Relaxed crystal structures

ZnInAsTe (Pmm2), relaxed in r2SCAN+rVV10:
{"group": "Pmm2", "cell": {"a": 4.302, "b": 4.28, "c": 6.117}, "sites": [["Zn", "1a", 0, 0, 0], ["As", "1b", 0, 0.5, 0.1929], ["In", "1d", 0.5, 0.5, 0.4338], ["Te", "1c", 0.5, 0, 0.7372]]}
